Relaxed structures: Fm-3m SnTe(110) on Pnma SrTa2O6(001)

3 cells of SnTe(110) on 1 of SrTa2O6(001), with [1-1-2] along [010]; the film is strained by +0.3% and −1.8% in the plane and +0.5% along its normal. The learned potential PET-MAD placed the film on the substrate, for up to three pairs of terminations. DFT then relaxed up to 6 Å on each side of the interface, with the rest of the substrate held and the rest of the film rigid, and the same atoms of each slab alone.

The interface (84 O, 30 Sn, 14 Sr, 28 Ta and 30 Te atoms), relaxed in r2SCAN+rVV10:
186
Lattice="7.6219 0 0 0 11.0044 0 0 0 56" pbc="T T F"
O 3.934 0.218 7.243
O 7.494 0.217 7.244
O 1.905 9.257 7.555
O 3.982 3.354 7.693
O 7.449 3.351 7.69
O 5.716 9.223 8.08
Ta 0.06 9.558 8.213
Ta 3.753 9.558 8.214
Sr 1.907 5.902 8.397
Ta 3.825 1.732 8.471
Ta 7.607 1.731 8.47
O 1.904 1.527 8.579
Sr 5.717 4.84 8.679
O 5.715 1.452 9.04
O 0.263 7.701 9.033
O 3.546 7.703 9.033
O 0.224 10.488 9.756
O 3.588 10.488 9.756
O 0.261 5.182 9.941
O 3.55 5.183 9.941
O 0.241 2.304 10.438
O 3.566 2.304 10.438
O 5.716 6.854 10.387
Ta 3.864 7.095 10.924
Ta 7.575 7.096 10.924
O 5.717 3.938 11.037
Sr 5.716 10.75 11.007
O 1.906 7.097 11.212
Sr 1.905 0.522 11.326
Ta 0.034 3.92 11.399
Ta 3.782 3.919 11.398
O 1.906 4.041 11.97
O 4.197 8.655 11.959
O 7.237 8.655 11.958
O 4.046 5.788 12.386
O 7.387 5.788 12.386
O 4.075 0.266 12.759
O 7.357 0.266 12.759
O 4.194 3.161 13.202
O 7.239 3.161 13.202
O 1.905 9.575 13.194
O 1.905 1.617 13.8
Sr 1.905 5.937 13.769
Ta 0.03 9.436 13.771
Ta 3.781 9.436 13.771
Ta 3.841 1.568 14.195
Ta 7.592 1.568 14.195
Sr 5.716 5.067 14.198
O 5.716 9.388 14.166
O 5.716 1.429 14.773
O 0.383 7.843 14.765
O 3.428 7.843 14.765
O 0.264 10.739 15.207
O 3.547 10.739 15.207
O 0.264 5.237 15.563
O 3.547 5.237 15.563
O 0.383 2.341 16.006
O 3.428 2.341 16.006
O 5.716 6.931 15.998
O 5.716 3.886 16.605
Ta 3.841 7.07 16.575
Ta 7.592 7.07 16.575
Sr 5.716 10.569 16.573
Sr 1.905 0.435 17.002
Ta 0.03 3.934 17
Ta 3.781 3.934 17
O 1.905 7.119 16.97
O 1.905 4.073 17.577
O 4.194 8.664 17.569
O 7.239 8.664 17.569
O 4.075 5.768 18.012
O 7.357 5.768 18.012
O 4.075 0.266 18.367
O 7.357 0.266 18.367
O 4.194 3.161 18.81
O 7.239 3.161 18.81
O 1.905 9.575 18.802
O 1.905 1.617 19.409
Sr 1.905 5.937 19.377
Ta 0.03 9.436 19.379
Ta 3.781 9.436 19.379
Ta 3.841 1.568 19.804
Ta 7.592 1.568 19.804
Sr 5.716 5.067 19.806
O 5.716 9.388 19.774
O 5.716 1.429 20.381
O 0.383 7.843 20.373
O 3.428 7.843 20.373
O 0.264 10.739 20.816
O 3.547 10.739 20.816
O 0.26 5.22 21.201
O 3.557 5.235 21.189
O 0.366 2.353 21.627
O 3.433 2.361 21.616
O 5.716 6.914 21.618
O 5.718 3.855 22.23
Ta 3.83 7.044 22.159
Ta 7.605 7.025 22.16
Sr 5.734 10.551 22.151
Sr 1.881 0.464 22.574
O 1.906 7.072 22.605
Ta 3.797 3.93 22.659
Ta 7.62 3.916 22.685
O 7.282 8.696 23.045
O 4.159 8.702 23.063
O 1.908 4.098 23.185
O 4.104 5.789 23.652
O 7.319 5.772 23.659
O 4.105 0.366 23.871
O 7.344 0.348 23.989
O 1.908 9.6 24.319
O 4.131 3.147 24.442
O 7.36 3.111 24.485
Ta 0.04 9.298 24.915
Ta 3.756 9.322 24.919
Sr 1.914 5.912 24.989
O 5.711 9.259 25.131
Ta 3.898 1.475 25.309
O 1.949 1.675 25.277
Ta 7.557 1.489 25.459
Sr 5.66 6.503 25.538
O 0.273 7.662 25.706
O 3.488 7.714 25.7
O 5.699 1.532 26.078
O 0.355 10.61 26.328
O 3.505 10.719 26.332
Sn 1.93 10.363 27.82
Te 0.83 1.984 28.39
Te 3.366 5.473 28.357
Te 5.787 9.156 28.638
Sn 5.754 3.758 28.743
Sn 0.619 7.544 28.81
Sn 4.526 7.41 30.641
Sn 7.011 0.026 30.684
Te 4.577 1.851 30.661
Sn 2.099 3.778 30.655
Te 7.108 5.487 30.781
Te 1.99 9.092 30.971
Te 0.788 1.842 33.021
Sn 5.758 3.641 33.022
Te 5.827 9.167 33.005
Sn 3.228 0.067 33.099
Te 3.291 5.45 33.06
Sn 0.714 7.383 33.105
Te 4.569 1.816 35.26
Sn 2.028 3.65 35.26
Te 7.109 5.484 35.26
Sn 4.569 7.318 35.26
Te 2.028 9.152 35.26
Sn 7.109 10.986 35.26
Te 0.758 1.816 37.511
Sn 5.839 3.65 37.511
Te 3.298 5.484 37.511
Sn 0.758 7.318 37.511
Te 5.839 9.152 37.511
Sn 3.298 10.986 37.511
Te 4.569 1.816 39.763
Sn 2.028 3.65 39.763
Te 7.109 5.484 39.763
Sn 4.569 7.318 39.763
Te 2.028 9.152 39.763
Sn 7.109 10.986 39.763
Te 0.758 1.816 42.014
Sn 5.839 3.65 42.014
Te 3.298 5.484 42.014
Sn 0.758 7.318 42.014
Te 5.839 9.152 42.014
Sn 3.298 10.986 42.014
Te 4.569 1.816 44.265
Sn 2.028 3.65 44.265
Te 7.109 5.484 44.265
Sn 4.569 7.318 44.265
Te 2.028 9.152 44.265
Sn 7.109 10.986 44.265
Te 0.759 1.814 46.645
Te 3.299 5.482 46.645
Te 5.84 9.15 46.645
Sn 5.838 3.654 46.738
Sn 0.757 7.322 46.738
Sn 3.297 10.99 46.738
Sn 2.021 3.654 48.671
Sn 4.562 7.322 48.671
Sn 7.102 10.99 48.671
Te 4.57 1.812 48.766
Te 7.111 5.48 48.766
Te 2.03 9.148 48.766

The strained slab of Fm-3m SnTe(110) alone (30 Sn and 30 Te atoms), relaxed in r2SCAN+rVV10:
60
Lattice="7.6219 0 0 0 11.0044 0 0 0 33.6" pbc="T T F"
Te 0.76 1.887 6.708
Te 3.301 5.552 6.708
Te 5.841 9.22 6.711
Sn 3.157 0.174 6.817
Sn 5.698 3.841 6.819
Sn 0.618 7.511 6.819
Sn 7.067 0.096 8.736
Sn 1.985 3.762 8.736
Sn 4.524 7.431 8.738
Te 4.56 1.907 8.836
Te 7.099 5.578 8.838
Te 2.019 9.247 8.837
Te 0.741 1.904 11.22
Te 3.279 5.573 11.22
Te 5.821 9.242 11.221
Sn 3.227 0.122 11.259
Sn 5.768 3.79 11.257
Sn 0.686 7.459 11.258
Sn 7.072 0.091 13.387
Te 4.532 1.925 13.387
Sn 1.991 3.759 13.387
Te 7.072 5.593 13.387
Sn 4.532 7.427 13.387
Te 1.991 9.261 13.387
Sn 3.261 0.091 15.638
Te 0.721 1.925 15.638
Sn 5.802 3.759 15.638
Te 3.261 5.593 15.638
Sn 0.721 7.427 15.638
Te 5.802 9.261 15.638
Sn 7.072 0.091 17.89
Te 4.532 1.925 17.89
Sn 1.991 3.759 17.89
Te 7.072 5.593 17.89
Sn 4.532 7.427 17.89
Te 1.991 9.261 17.89
Sn 3.261 0.091 20.141
Te 0.721 1.925 20.141
Sn 5.802 3.759 20.141
Te 3.261 5.593 20.141
Sn 0.721 7.427 20.141
Te 5.802 9.261 20.141
Sn 7.072 0.091 22.392
Te 4.532 1.925 22.392
Sn 1.991 3.759 22.392
Te 7.072 5.593 22.392
Sn 4.532 7.427 22.392
Te 1.991 9.261 22.392
Te 0.722 1.923 24.772
Te 3.262 5.591 24.772
Te 5.803 9.259 24.772
Sn 3.26 0.095 24.865
Sn 5.801 3.763 24.865
Sn 0.72 7.431 24.865
Sn 7.065 0.095 26.798
Sn 1.984 3.763 26.798
Sn 4.525 7.431 26.798
Te 4.533 1.921 26.892
Te 7.074 5.589 26.892
Te 1.993 9.257 26.892
